Relaxed point defects in Ba2GaGeN (P21/m)

Each is one defect in a periodic cell, named by the atoms that it adds and removes. Nearby atoms may have rearranged, and its site needn't be the most stable one. Unless it was free, the lattice is the bulk crystal's, which may come from another functional.

One interstitial Ge atom (Ba20Ga10Ge11N10, charge +3, atomic moments summing to 0.5 μB), loosely relaxed in r2SCAN+rVV10:
51
Lattice="-4.2436 -4.1837 -8.7717 7.2464 -8.3675 0.0071 -3.0028 -8.3675 8.7647" pbc="T T T"
N -3.425 -5.223 -7.191
Ga -1.697 -9.353 -6.45
Ga -1.675 -5.221 -6.493
Ge -0.393 -7.3 -6.054
Ge -0.49 -11.515 -5.832
Ba -4.065 -7.302 -5.356
Ba 3.178 -11.512 -5.288
Ga -1.924 -11.441 -3.699
Ba -0.003 -13.849 -3.253
Ba 0.071 -9.129 -3.264
Ba -0.187 -5.14 -3.282
Ge -3.726 -9.536 -2.741
Ge 3.432 -13.622 -2.55
Ge 3.396 -9.409 -2.534
Ga -2.517 -7.327 -2.151
Ga 4.663 -11.483 -2.094
N -0.852 -11.482 -1.932
N -0.834 -15.753 -1.391
Ge -2.738 -11.559 -1.406
N -0.791 -7.311 -1.381
N -0.831 -3.087 -1.401
Ba 1.521 -11.5 -0.329
Ba 1.611 -3.109 -0.261
Ba 1.639 -15.74 -0.237
Ba -5.697 -11.517 -0.198
Ba 1.648 -7.259 -0.215
Ba -1.628 -17.8 0.422
Ba 5.6 -9.437 0.439
Ba -1.63 -9.312 0.436
Ba -1.629 -5.178 0.36
Ba -1.616 -13.798 0.514
N 0.818 -13.587 1.492
N 0.797 -9.429 1.531
N 0.81 -17.816 1.579
N 0.837 -5.187 1.557
Ga 2.562 -13.578 2.208
Ga 2.514 -9.469 2.288
Ga -4.679 -9.434 2.254
Ge -3.355 -11.501 2.678
Ge 3.838 -11.513 2.687
Ge -3.455 -7.317 2.669
Ba -0.08 -7.316 3.181
Ba 0.243 -15.703 3.43
Ba 0.169 -11.554 3.417
Ba 4.046 -13.683 5.489
Ba -3.206 -9.386 5.502
Ge 0.532 -9.317 5.985
Ge 0.351 -13.602 6.212
Ga 1.684 -11.547 6.614
Ga 1.644 -15.69 6.681
N 3.394 -15.684 7.366

One interstitial Ge atom (Ba20Ga10Ge11N10, charge -1, atomic moments summing to 0.5 μB), loosely relaxed in r2SCAN+rVV10:
51
Lattice="-4.2436 -4.1837 -8.7717 7.2464 -8.3675 0.0071 -3.0028 -8.3675 8.7647" pbc="T T T"
N -3.399 -5.154 -7.302
Ga -1.607 -9.356 -6.614
Ga -1.634 -5.159 -6.557
Ge -0.368 -11.475 -6.194
Ge -0.306 -7.27 -6.154
Ba 2.941 -11.523 -5.44
Ba -3.97 -7.282 -5.442
Ba -0.162 -13.606 -3.417
Ba -0.182 -9.411 -3.394
Ba -0.039 -5.348 -3.303
Ge -3.784 -9.431 -2.693
Ge 3.392 -13.604 -2.564
Ge 3.39 -9.401 -2.533
Ga 4.824 -11.503 -2.322
Ga -2.523 -11.522 -2.192
Ga -2.554 -7.292 -2.23
N -0.751 -15.754 -1.614
N -0.729 -11.525 -1.596
N -0.774 -7.299 -1.558
N -0.748 -3.13 -1.404
Ba 1.701 -15.78 -0.366
Ba 1.678 -11.515 -0.391
Ba -5.582 -11.493 -0.322
Ba 1.68 -7.276 -0.347
Ba 1.694 -3.061 -0.332
Ba -1.478 -13.729 0.196
Ba -1.505 -9.304 0.218
Ba -1.566 -17.807 0.269
Ba 5.673 -9.441 0.279
Ba -1.555 -5.184 0.268
N 0.842 -17.827 1.449
N 0.896 -9.399 1.448
N 0.919 -13.67 1.453
N 0.882 -5.183 1.472
Ge -2.97 -11.516 1.877
Ga 2.68 -13.645 2.114
Ga 2.648 -9.414 2.121
Ga -4.624 -9.476 2.175
Ge 3.926 -11.513 2.585
Ge -3.292 -7.363 2.596
Ba 0.315 -15.756 3.329
Ba 0.266 -11.544 3.26
Ba 0.279 -7.321 3.312
Ge -4.349 -11.462 3.831
Ba 4.106 -13.591 5.363
Ba -3.051 -9.236 5.47
Ge 0.416 -13.597 6.096
Ge 0.46 -9.429 6.063
Ga 1.712 -11.543 6.499
Ga 1.687 -15.691 6.563
N 3.456 -15.655 7.244

One interstitial Ba atom (Ba21Ga10Ge10N10, charge +2), relaxed in r2SCAN+rVV10:
51
Lattice="-4.2436 -4.1837 -8.7717 7.2464 -8.3675 0.0071 -3.0028 -8.3675 8.7647" pbc="T T T"
N -3.429 -5.214 -7.255
Ga -1.52 -9.266 -6.739
Ga -1.655 -5.262 -6.644
Ge -0.419 -11.483 -6.189
Ge -0.276 -7.248 -6.182
Ba -4.058 -7.241 -5.455
Ba 3.236 -11.503 -5.404
Ba -0.144 -9.376 -3.459
Ba -0.205 -13.604 -3.386
Ba -0.224 -5.187 -3.366
Ge 3.301 -13.601 -2.619
Ge -3.891 -9.392 -2.574
Ge 3.315 -9.41 -2.551
Ga -2.611 -7.28 -2.252
Ga -2.605 -11.543 -2.247
Ga 4.537 -11.549 -2.084
N -0.844 -11.534 -1.583
N -0.839 -7.299 -1.607
N -0.835 -15.719 -1.514
N -0.931 -3.158 -1.457
Ba 1.618 -15.714 -0.382
Ba 1.567 -3.072 -0.398
Ba -5.642 -11.502 -0.349
Ba 1.557 -11.501 -0.325
Ba 1.558 -7.301 -0.317
Ba -1.627 -9.413 -0.002
Ba -1.57 -13.601 0.301
Ba -1.56 -5.251 0.296
Ba -1.529 -17.772 0.367
Ba 5.555 -9.421 0.481
N 0.915 -13.701 1.441
N 0.924 -5.067 1.442
N 0.927 -17.809 1.56
N 0.681 -9.427 1.603
Ga 2.71 -13.644 2.02
Ga -4.54 -9.438 2.155
Ga 2.463 -9.414 2.241
Ge -3.346 -11.6 2.538
Ge 3.837 -11.517 2.608
Ge -3.305 -7.273 2.569
Ba -1.306 -9.44 3.284
Ba 0.284 -15.79 3.35
Ba 0.486 -6.843 3.372
Ba 0.486 -12.019 3.461
Ba 4.042 -13.634 5.437
Ba -3.529 -9.4 5.707
Ge 0.358 -9.443 6.114
Ge 0.31 -13.628 6.288
Ga 1.643 -11.533 6.646
Ga 1.559 -15.656 6.744
N 3.352 -15.662 7.344

One interstitial Ga atom (Ba20Ga11Ge10N10, charge +3), loosely relaxed in r2SCAN+rVV10:
51
Lattice="-4.2436 -4.1837 -8.7717 7.2464 -8.3675 0.0071 -3.0028 -8.3675 8.7647" pbc="T T T"
N -3.443 -5.23 -7.183
Ga -1.672 -5.229 -6.554
Ga -1.696 -9.358 -6.438
Ge -0.4 -7.301 -6.07
Ge -0.5 -11.502 -5.748
Ba 3.167 -11.511 -5.302
Ba -4.055 -7.305 -5.337
Ga -1.929 -11.434 -3.575
Ba 0.079 -9.127 -3.265
Ba -0.199 -5.123 -3.32
Ba 0.001 -13.834 -3.224
Ge 3.431 -13.61 -2.553
Ge -3.745 -9.531 -2.629
Ge 3.382 -9.422 -2.543
Ga -2.507 -7.306 -2.151
Ga 4.651 -11.483 -2.091
N -0.862 -11.48 -1.808
N -0.835 -15.78 -1.407
Ga -2.803 -11.574 -1.354
N -0.762 -7.274 -1.425
N -0.833 -3.075 -1.421
Ba 1.657 -15.742 -0.273
Ba 1.528 -11.497 -0.314
Ba 1.607 -3.118 -0.287
Ba -5.786 -11.523 -0.219
Ba 1.652 -7.247 -0.21
Ba -1.642 -17.805 0.414
Ba 5.582 -9.44 0.435
Ba -1.566 -9.282 0.415
Ba -1.614 -5.17 0.358
Ba -1.566 -13.84 0.506
N 0.846 -13.595 1.497
N 0.801 -17.816 1.574
N 0.825 -9.416 1.562
N 0.837 -5.19 1.569
Ga 2.587 -13.585 2.205
Ga -4.667 -9.436 2.189
Ga 2.536 -9.455 2.325
Ge -3.283 -11.505 2.443
Ge -3.434 -7.329 2.641
Ge 3.855 -11.51 2.7
Ba -0.041 -7.311 3.22
Ba 0.251 -15.716 3.413
Ba 0.185 -11.554 3.417
Ba 4.029 -13.684 5.469
Ba -3.237 -9.39 5.47
Ge 0.497 -9.325 6.082
Ge 0.332 -13.603 6.21
Ga 1.676 -11.557 6.612
Ga 1.607 -15.694 6.662
N 3.36 -15.694 7.324

One interstitial Ga atom (Ba20Ga11Ge10N10, charge +1), loosely relaxed in r2SCAN+rVV10:
51
Lattice="-4.2436 -4.1837 -8.7717 7.2464 -8.3675 0.0071 -3.0028 -8.3675 8.7647" pbc="T T T"
N -3.341 -5.358 -7.28
Ga -1.55 -5.292 -6.678
Ga -1.556 -9.431 -6.618
Ge -0.227 -11.467 -6.196
Ge -0.218 -7.376 -6.24
Ga 1.796 -9.436 -5.653
Ba -3.948 -7.398 -5.384
Ba 3.355 -11.917 -5.248
Ba -0.211 -13.542 -3.353
Ba -0.216 -5.245 -3.331
Ba -0.292 -9.403 -3.249
Ge 3.34 -9.443 -2.627
Ge -3.928 -9.415 -2.52
Ge 3.334 -13.645 -2.446
Ga -2.642 -11.5 -2.115
Ga 4.643 -11.52 -2.094
Ga -2.63 -7.33 -2.061
N -0.825 -15.657 -1.591
N -0.875 -11.494 -1.468
N -0.844 -7.313 -1.456
N -0.813 -3.163 -1.528
Ba 1.597 -11.445 -0.363
Ba 1.626 -3.174 -0.36
Ba 1.559 -15.661 -0.308
Ba -5.676 -11.519 -0.315
Ba 1.616 -7.306 -0.333
Ba -1.638 -17.795 0.05
Ba -1.58 -13.6 0.31
Ba 5.692 -9.409 0.34
Ba -1.652 -9.416 0.409
Ba -1.546 -5.229 0.36
N 0.872 -13.456 1.464
N 0.89 -9.347 1.552
N 0.891 -5.254 1.581
N 0.469 -17.831 1.836
Ga 2.653 -13.496 2.092
Ga 2.668 -9.404 2.162
Ga -4.916 -9.428 2.323
Ge -3.456 -11.479 2.589
Ge 3.967 -11.465 2.583
Ge -3.488 -7.334 2.588
Ba 0.204 -11.425 3.343
Ba 0.354 -15.32 3.443
Ba 0.254 -7.307 3.376
Ba 4.041 -13.575 5.339
Ba -3.208 -9.433 5.396
Ge 0.352 -13.563 6.188
Ge 0.33 -9.393 6.169
Ga 1.64 -15.734 6.545
Ga 1.636 -11.458 6.552
N 3.414 -15.745 7.198

N in place of one Ge atom (Ba20Ga10Ge9N11, charge +1), loosely relaxed in r2SCAN+rVV10:
50
Lattice="-4.2436 -4.1837 -8.7717 7.2464 -8.3675 0.0071 -3.0028 -8.3675 8.7647" pbc="T T T"
N -3.364 -5.109 -7.258
Ga -1.619 -9.314 -6.605
Ge -0.349 -11.469 -6.158
Ge -0.305 -7.154 -6.136
Ba 3.165 -11.509 -5.375
Ba -3.981 -7.249 -5.414
Ba -0.202 -13.598 -3.353
Ba -0.205 -9.389 -3.367
Ba -0.226 -5.182 -3.35
Ge 3.382 -13.603 -2.582
Ge -3.857 -9.413 -2.613
Ge 3.361 -9.43 -2.591
Ga -2.592 -11.516 -2.184
Ga -2.585 -7.324 -2.154
Ga 4.638 -11.51 -2.119
N -0.838 -15.681 -1.469
N -0.842 -11.514 -1.479
N -0.813 -7.321 -1.499
N -0.821 -3.13 -1.516
Ba -5.655 -11.503 -0.417
Ba 1.618 -15.752 -0.32
Ba 1.625 -11.515 -0.349
Ba 1.626 -7.287 -0.326
Ba 1.626 -3.058 -0.316
Ba -1.6 -17.779 0.325
Ba -1.592 -13.619 0.317
Ba -1.601 -9.438 0.336
Ba 5.649 -9.423 0.35
Ba -1.581 -5.233 0.358
N 0.862 -17.9 1.503
N 0.834 -13.615 1.523
N 0.816 -9.438 1.524
N 0.864 -5.163 1.51
Ga 2.607 -13.671 2.157
Ga -4.604 -13.297 2.184
Ga -4.62 -9.695 2.169
Ga 2.588 -9.408 2.162
N -3.902 -11.489 2.522
Ge 3.885 -11.525 2.61
Ge -3.326 -7.466 2.594
Ba 0.246 -15.766 3.338
Ba 0.233 -11.532 3.349
Ba 0.233 -7.301 3.352
Ba 4.041 -13.61 5.395
Ba -3.252 -9.464 5.363
Ge 0.372 -9.429 6.129
Ge 0.368 -13.606 6.152
Ga 1.644 -15.71 6.593
Ga 1.65 -11.514 6.601
N 3.43 -15.726 7.198

N in place of one Ba atom (Ba19Ga10Ge10N11, charge +1, atomic moments summing to 1 μB), loosely relaxed in r2SCAN+rVV10:
50
Lattice="-4.2436 -4.1837 -8.7717 7.2464 -8.3675 0.0071 -3.0028 -8.3675 8.7647" pbc="T T T"
N -3.305 -5.528 -7.554
Ga -1.692 -9.38 -6.607
Ga -1.838 -5.288 -6.482
Ge -0.446 -11.505 -6.141
Ge -0.335 -7.296 -6.117
Ba -4.139 -7.354 -5.437
Ge -2.515 -2.858 -5.339
Ba -0.127 -13.578 -3.409
Ba -0.083 -9.495 -3.431
Ba -0.236 -5.262 -3.413
Ge 3.362 -13.642 -2.628
Ge -3.836 -9.454 -2.639
Ge 3.36 -9.381 -2.451
Ga 4.658 -11.498 -2.27
Ga -2.545 -7.371 -2.271
Ga -2.556 -11.554 -2.196
N -0.793 -3.172 -1.681
N -0.781 -7.318 -1.585
N -0.807 -11.557 -1.487
N -0.794 -15.695 -1.445
Ba 1.656 -11.557 -0.356
Ba 1.627 -7.293 -0.351
Ba 1.654 -3.207 -0.439
Ba 1.676 -15.745 -0.319
Ba -5.608 -11.573 -0.276
Ba -1.51 -9.372 0.182
Ba -1.554 -13.699 0.3
Ba -1.585 -5.184 0.258
Ba -1.515 -17.903 0.5
Ba 5.714 -9.332 0.481
N 1.175 -17.753 1.452
N 0.861 -13.688 1.504
N 0.803 -9.494 1.482
N 0.806 -5.192 1.479
N 0.533 -18.858 2.059
Ga 2.561 -9.423 2.144
Ga 2.609 -13.637 2.18
Ga -4.26 -9.316 2.211
Ge 3.86 -11.517 2.619
Ge -3.156 -7.206 2.622
Ba 0.309 -11.558 3.341
Ba 0.329 -15.947 3.43
Ba 0.234 -7.337 3.364
Ba 4.085 -13.599 5.484
Ba -3.213 -9.361 5.498
Ge 0.45 -13.645 6.079
Ge 0.418 -9.463 6.111
Ga 1.713 -11.537 6.597
Ga 1.699 -15.677 6.67
N 3.489 -15.684 7.287

N in place of one Ba atom (Ba19Ga10Ge10N11, charge -1), relaxed in r2SCAN+rVV10:
50
Lattice="-4.2436 -4.1837 -8.7717 7.2464 -8.3675 0.0071 -3.0028 -8.3675 8.7647" pbc="T T T"
N -3.434 -5.516 -7.527
Ga -1.743 -5.47 -6.815
Ga -1.8 -9.424 -6.569
Ge -0.493 -11.496 -6.148
Ge -0.417 -7.402 -6.106
Ba -4.143 -7.22 -5.42
Ba -0.231 -13.566 -3.434
Ba -0.26 -9.493 -3.343
Ba -0.388 -5.314 -3.317
Ge 3.282 -13.633 -2.571
Ge -3.951 -9.462 -2.566
Ge 3.27 -9.386 -2.509
Ga 4.514 -11.513 -2.219
Ga -2.687 -11.559 -2.125
Ga -2.691 -7.367 -2.114
N -0.872 -15.707 -1.591
N -0.929 -3.184 -1.639
N -0.912 -11.559 -1.474
N -0.898 -7.366 -1.498
Ba 1.485 -3.264 -0.474
Ba 1.56 -15.659 -0.368
Ba 1.516 -11.49 -0.322
Ba 1.499 -7.329 -0.321
Ba -5.729 -11.492 -0.098
Ba -1.611 -13.769 0.231
Ba -1.725 -9.455 0.411
Ba 5.578 -9.418 0.39
Ba -1.705 -5.206 0.356
Ba -1.616 -17.859 0.477
N 0.875 -17.6 1.401
N 0.768 -13.591 1.494
N 0.694 -9.417 1.518
N 0.693 -5.225 1.549
Ga 2.515 -13.541 2.16
Ga 2.468 -9.38 2.162
Ga -4.759 -9.135 2.278
Ge -3.059 -12.084 2.42
Ge 3.78 -11.456 2.603
Ge -3.391 -7.156 2.65
N -3.487 -10.398 2.915
Ba 0.056 -15.685 3.415
Ba 0.134 -11.516 3.365
Ba 0.087 -7.326 3.393
Ba -3.278 -9.409 5.435
Ba 3.988 -13.624 5.493
Ge 0.326 -13.638 6.156
Ge 0.279 -9.446 6.181
Ga 1.592 -11.545 6.561
Ga 1.595 -15.71 6.691
N 3.366 -15.661 7.364

N in place of one Ba atom (Ba19Ga10Ge10N11, charge -3), loosely relaxed in r2SCAN+rVV10:
50
Lattice="-4.2436 -4.1837 -8.7717 7.2464 -8.3675 0.0071 -3.0028 -8.3675 8.7647" pbc="T T T"
N -3.378 -5.171 -7.218
Ga -1.685 -9.382 -6.543
Ga -1.612 -5.183 -6.542
Ge -0.351 -11.446 -6.184
Ge -0.38 -7.301 -6.08
Ba 3.196 -11.604 -5.19
Ba -4.053 -7.185 -5.191
N 2.19 -13.603 -3.632
Ba -0.316 -13.498 -3.369
Ba -0.141 -5.204 -3.295
Ba -0.09 -9.584 -3.204
Ge 3.412 -9.359 -2.541
Ge -3.985 -9.341 -2.491
Ge 3.586 -13.573 -2.435
Ga -2.476 -7.388 -2.201
Ga -2.792 -11.467 -2.131
Ga 4.702 -11.404 -2.108
N -1.044 -11.444 -1.514
N -0.745 -7.379 -1.453
N -0.892 -15.621 -1.427
N -0.816 -3.093 -1.364
Ba 1.595 -15.514 -0.369
Ba -5.693 -11.441 -0.234
Ba 1.62 -7.343 -0.248
Ba 1.58 -3.086 -0.214
Ba -1.487 -13.445 0.323
Ba -1.586 -17.713 0.401
Ba -1.51 -9.472 0.351
Ba 5.617 -9.397 0.448
Ba -1.614 -5.212 0.385
N 0.871 -17.659 1.462
N 0.803 -5.236 1.521
N 0.735 -13.712 1.746
N 0.747 -9.217 1.771
Ga 2.549 -13.531 2.158
Ga 2.56 -9.405 2.169
Ga -4.634 -9.332 2.167
Ge 3.847 -11.483 2.647
Ge -3.352 -7.255 2.629
Ge -3.356 -11.446 2.664
Ba 0.259 -11.472 3.293
Ba 0.184 -15.697 3.413
Ba 0.163 -7.246 3.429
Ba -3.22 -9.327 5.447
Ba 3.968 -13.482 5.477
Ge 0.343 -13.563 6.225
Ge 0.221 -9.417 6.239
Ga 1.648 -15.641 6.671
Ga 1.576 -11.445 6.695
N 3.425 -15.621 7.315

N in place of one Ba atom (Ba19Ga10Ge10N11, charge +2, atomic moments summing to 0.4 μB), loosely relaxed in r2SCAN+rVV10:
50
Lattice="-4.2436 -4.1837 -8.7717 7.2464 -8.3675 0.0071 -3.0028 -8.3675 8.7647" pbc="T T T"
N -3.251 -5.495 -7.52
Ga -1.677 -9.443 -6.623
Ga -1.696 -5.599 -6.635
Ge -0.37 -11.549 -6.2
Ge -0.222 -7.4 -6.126
Ba -4.14 -7.367 -5.418
Ge 4.258 -10.633 -4.878
Ba -0.111 -13.577 -3.441
Ba -0.104 -9.538 -3.439
Ba -0.23 -5.305 -3.404
Ge 3.407 -9.49 -2.693
Ge 3.394 -13.678 -2.638
Ge -3.839 -9.48 -2.627
Ga -2.569 -11.569 -2.192
Ga 4.679 -11.615 -2.21
Ga -2.54 -7.394 -2.232
N -0.76 -7.358 -1.581
N -0.775 -3.205 -1.646
N -0.774 -15.696 -1.475
N -0.807 -11.575 -1.506
Ba 1.651 -3.269 -0.494
Ba 1.713 -15.741 -0.353
Ba 1.653 -11.565 -0.375
Ba 1.655 -7.352 -0.397
Ba -5.638 -11.562 -0.169
Ba -1.519 -13.691 0.249
Ba -1.517 -9.403 0.206
Ba -1.56 -5.239 0.284
Ba -1.564 -17.873 0.414
Ba 5.727 -9.412 0.419
N 0.829 -9.5 1.441
N 1.12 -17.699 1.489
N 0.885 -13.66 1.48
N 0.84 -5.229 1.461
Ga 2.64 -13.613 2.141
Ga 2.587 -9.435 2.104
N 0.262 -18.452 2.293
Ga -4.378 -9.252 2.367
Ge 3.893 -11.52 2.607
Ge -3.15 -7.202 2.64
Ba 0.343 -11.536 3.326
Ba 0.272 -15.724 3.382
Ba 0.248 -7.361 3.36
Ba 4.129 -13.587 5.459
Ba -3.148 -9.391 5.507
Ge 0.464 -13.648 6.092
Ge 0.401 -9.466 6.135
Ga 1.738 -15.687 6.571
Ga 1.728 -11.53 6.578
N 3.481 -15.745 7.286

N in place of one Ba atom (Ba19Ga10Ge10N11, charge -2, atomic moments summing to 0.5 μB), loosely relaxed in r2SCAN+rVV10:
50
Lattice="-4.2436 -4.1837 -8.7717 7.2464 -8.3675 0.0071 -3.0028 -8.3675 8.7647" pbc="T T T"
N -3.393 -5.162 -7.214
Ga -1.688 -9.379 -6.549
Ga -1.628 -5.19 -6.536
Ge -0.363 -11.442 -6.177
Ge -0.39 -7.295 -6.052
Ba -4.081 -7.225 -5.273
Ba 3.208 -11.553 -5.225
N 2.26 -13.615 -3.663
Ba -0.279 -13.506 -3.333
Ba -0.164 -5.206 -3.284
Ba -0.103 -9.564 -3.2
Ge 3.395 -9.345 -2.557
Ge -4.005 -9.356 -2.53
Ge 3.597 -13.556 -2.447
Ga -2.773 -11.474 -2.149
Ga 4.695 -11.347 -2.091
Ga -2.532 -7.451 -2.103
N -1.034 -11.454 -1.518
N -0.781 -7.371 -1.457
N -0.885 -15.617 -1.431
N -0.82 -3.08 -1.384
Ba 1.585 -15.54 -0.333
Ba -5.674 -11.442 -0.245
Ba 1.615 -7.362 -0.249
Ba 1.582 -3.071 -0.225
Ba -1.492 -13.456 0.332
Ba -1.599 -17.696 0.401
Ba -1.469 -9.518 0.371
Ba 5.623 -9.382 0.445
Ba -1.621 -5.204 0.391
N 0.87 -17.669 1.466
N 0.798 -5.229 1.52
N 0.742 -13.713 1.738
N 0.763 -9.224 1.778
Ga 2.553 -13.532 2.154
Ga 2.574 -9.409 2.177
Ga -4.633 -9.327 2.173
Ge 3.856 -11.488 2.644
Ge -3.34 -7.254 2.613
Ge -3.386 -11.453 2.686
Ba 0.274 -11.479 3.304
Ba 0.177 -15.685 3.412
Ba 0.165 -7.263 3.434
Ba -3.209 -9.31 5.442
Ba 3.967 -13.486 5.466
Ge 0.343 -13.559 6.233
Ge 0.234 -9.412 6.229
Ga 1.651 -15.635 6.669
Ga 1.585 -11.437 6.689
N 3.42 -15.616 7.326

N in place of one Ga atom (Ba20Ga9Ge10N11, charge +2), loosely relaxed in r2SCAN+rVV10:
50
Lattice="-4.2436 -4.1837 -8.7717 7.2464 -8.3675 0.0071 -3.0028 -8.3675 8.7647" pbc="T T T"
N -3.431 -5.278 -7.308
Ga -1.652 -9.398 -6.609
Ga -1.66 -5.234 -6.647
Ge -0.364 -11.494 -6.162
Ge -0.375 -7.317 -6.174
Ba 3.225 -11.505 -5.504
Ba -4.017 -7.324 -5.397
Ba -0.19 -9.428 -3.353
Ba -0.247 -5.228 -3.443
Ba -0.207 -13.574 -3.344
Ge -3.874 -9.348 -2.615
Ge 3.603 -13.285 -2.53
Ge 3.6 -9.761 -2.546
Ga -2.607 -11.496 -2.159
Ga -2.536 -7.263 -2.155
N 4.831 -11.525 -2.061
N -1.198 -3.157 -1.627
N -0.839 -15.683 -1.539
N -0.84 -11.51 -1.523
N -0.77 -7.323 -1.527
Ba -5.647 -11.496 -0.38
Ba 1.592 -15.669 -0.335
Ba 1.584 -11.506 -0.283
Ba 1.608 -7.313 -0.315
Ba 1.549 -3.134 -0.344
Ba -1.608 -17.795 0.325
Ba -1.61 -13.617 0.338
Ba -1.601 -9.414 0.353
Ba 5.596 -9.431 0.368
Ba -1.638 -5.25 0.384
N 0.841 -17.738 1.477
N 0.835 -13.624 1.541
N 0.838 -9.416 1.516
N 0.819 -5.189 1.493
Ga -4.642 -9.402 2.128
Ga 2.607 -13.597 2.182
Ga 2.6 -9.413 2.181
Ge -3.391 -11.505 2.574
Ge 3.884 -11.5 2.616
Ge -3.349 -7.316 2.598
Ba 0.234 -15.701 3.343
Ba 0.206 -11.519 3.369
Ba 0.228 -7.33 3.373
Ba -3.25 -9.399 5.321
Ba 4.026 -13.597 5.408
Ge 0.333 -13.659 6.188
Ge 0.316 -9.426 6.168
Ga 1.663 -15.776 6.614
Ga 1.635 -11.519 6.601
N 3.423 -15.724 7.259

N in place of one Ga atom (Ba20Ga9Ge10N11, charge -2), loosely relaxed in r2SCAN+rVV10:
50
Lattice="-4.2436 -4.1837 -8.7717 7.2464 -8.3675 0.0071 -3.0028 -8.3675 8.7647" pbc="T T T"
N -3.407 -5.2 -7.274
Ga -1.667 -9.434 -6.573
Ga -1.643 -5.216 -6.6
Ge -0.364 -11.516 -6.138
Ge -0.37 -7.318 -6.144
Ba -4.102 -7.351 -5.465
Ba 3.29 -11.536 -5.279
Ba -0.228 -13.63 -3.368
Ba -0.245 -9.389 -3.356
Ba -0.44 -5.151 -3.372
Ge 3.251 -13.77 -2.652
Ge -3.874 -9.497 -2.634
Ge 3.509 -9.429 -2.518
Ga -2.583 -11.555 -2.173
Ga -2.678 -7.371 -2.184
N -1.722 -3.017 -2.035
N -0.874 -15.714 -1.504
N -0.8 -11.528 -1.522
N -0.886 -7.329 -1.53
N -0.647 -2.999 -1.344
Ba 1.7 -11.536 -0.417
Ba 1.58 -15.723 -0.344
Ba -5.676 -11.545 -0.341
Ba 1.552 -7.266 -0.348
Ba 1.703 -3.138 -0.222
Ba -1.714 -5.147 0.187
Ba -1.588 -13.606 0.311
Ba -1.613 -9.435 0.306
Ba 5.588 -9.383 0.296
Ba -1.62 -17.808 0.352
N 0.802 -17.792 1.531
N 0.813 -13.624 1.491
N 0.812 -9.417 1.478
N 0.808 -5.273 1.512
Ga 2.584 -13.609 2.144
Ga -4.658 -9.41 2.141
Ga 2.577 -9.409 2.142
Ge -3.358 -11.484 2.582
Ge 3.857 -11.504 2.584
Ge -3.364 -7.308 2.568
Ba 0.205 -11.532 3.326
Ba 0.181 -7.329 3.339
Ba 0.203 -15.716 3.378
Ba 4.013 -13.577 5.401
Ba -3.29 -9.4 5.378
Ge 0.309 -13.595 6.119
Ge 0.344 -9.432 6.139
Ga 1.614 -15.664 6.607
Ga 1.6 -11.519 6.605
N 3.402 -15.615 7.253

N in place of one Ga atom (Ba20Ga9Ge10N11, charge +1, atomic moments summing to 0.5 μB), loosely relaxed in r2SCAN+rVV10:
50
Lattice="-4.2436 -4.1837 -8.7717 7.2464 -8.3675 0.0071 -3.0028 -8.3675 8.7647" pbc="T T T"
N -3.438 -5.271 -7.317
Ga -1.662 -5.239 -6.668
Ga -1.654 -9.401 -6.615
Ge -0.374 -7.318 -6.191
Ge -0.359 -11.493 -6.142
Ba 3.272 -11.519 -5.46
Ba -4.022 -7.327 -5.408
Ba -0.199 -13.581 -3.351
Ba -0.31 -5.199 -3.424
Ba -0.201 -9.407 -3.343
Ge 3.596 -9.66 -2.569
Ge -3.856 -9.367 -2.628
Ge 3.602 -13.388 -2.546
Ga -2.583 -11.499 -2.154
Ga -2.553 -7.272 -2.142
N 4.884 -11.522 -2.012
N -1.131 -3.154 -1.575
N -0.841 -15.682 -1.531
N -0.81 -11.507 -1.521
N -0.779 -7.315 -1.511
Ba -5.664 -11.506 -0.379
Ba 1.515 -3.138 -0.357
Ba 1.604 -15.683 -0.326
Ba 1.654 -11.499 -0.298
Ba 1.608 -7.298 -0.318
Ba -1.608 -17.806 0.315
Ba -1.597 -13.607 0.341
Ba -1.587 -9.417 0.346
Ba 5.569 -9.435 0.338
Ba -1.661 -5.228 0.358
N 0.832 -17.75 1.477
N 0.837 -13.612 1.525
N 0.845 -9.415 1.523
N 0.814 -5.198 1.495
Ga -4.644 -9.403 2.116
Ga 2.605 -13.597 2.183
Ga 2.6 -9.408 2.208
Ge -3.386 -11.509 2.555
Ge 3.889 -11.5 2.644
Ge -3.354 -7.319 2.596
Ba 0.223 -15.691 3.337
Ba 0.197 -11.526 3.354
Ba 0.217 -7.324 3.371
Ba -3.32 -9.441 5.33
Ba 4.018 -13.605 5.415
Ge 0.327 -13.644 6.171
Ge 0.332 -9.419 6.163
Ga 1.641 -15.766 6.611
Ga 1.631 -11.517 6.602
N 3.41 -15.73 7.25

N in place of one Ga atom (Ba20Ga9Ge10N11, charge -1, atomic moments summing to 0.5 μB), loosely relaxed in r2SCAN+rVV10:
50
Lattice="-4.2436 -4.1837 -8.7717 7.2464 -8.3675 0.0071 -3.0028 -8.3675 8.7647" pbc="T T T"
N -3.431 -5.205 -7.256
Ga -1.669 -9.44 -6.586
Ga -1.664 -5.226 -6.6
Ge -0.374 -7.325 -6.162
Ge -0.36 -11.518 -6.147
Ba -4.089 -7.351 -5.465
Ba 3.313 -11.516 -5.212
Ba -0.22 -13.635 -3.387
Ba -0.407 -5.213 -3.383
Ba -0.225 -9.399 -3.348
Ge 3.289 -13.727 -2.582
Ge -3.9 -9.494 -2.634
Ge 3.428 -9.371 -2.531
Ga -2.594 -11.548 -2.179
Ga -2.685 -7.387 -2.172
N -1.667 -3.063 -2.087
N -0.879 -15.712 -1.509
N -0.812 -11.542 -1.538
N -0.891 -7.329 -1.533
N -0.631 -3.047 -1.361
Ba 1.684 -11.509 -0.445
Ba 1.548 -7.272 -0.365
Ba 1.56 -15.739 -0.338
Ba -5.675 -11.525 -0.326
Ba 1.73 -3.125 -0.241
Ba -1.698 -5.2 0.206
Ba -1.597 -13.61 0.325
Ba -1.601 -9.446 0.309
Ba 5.58 -9.386 0.304
Ba -1.612 -17.8 0.373
N 0.813 -13.605 1.497
N 0.819 -9.411 1.482
N 0.808 -5.275 1.503
N 0.811 -17.794 1.552
Ga 2.588 -13.603 2.13
Ga 2.584 -9.414 2.131
Ga -4.654 -9.407 2.154
Ge 3.885 -11.513 2.54
Ge -3.371 -11.495 2.596
Ge -3.352 -7.306 2.556
Ba 0.203 -11.514 3.328
Ba 0.173 -7.348 3.343
Ba 0.192 -15.687 3.363
Ba 4.024 -13.575 5.418
Ba -3.313 -9.369 5.382
Ge 0.295 -13.579 6.128
Ge 0.334 -9.424 6.144
Ga 1.603 -15.632 6.61
Ga 1.603 -11.517 6.594
N 3.389 -15.618 7.251
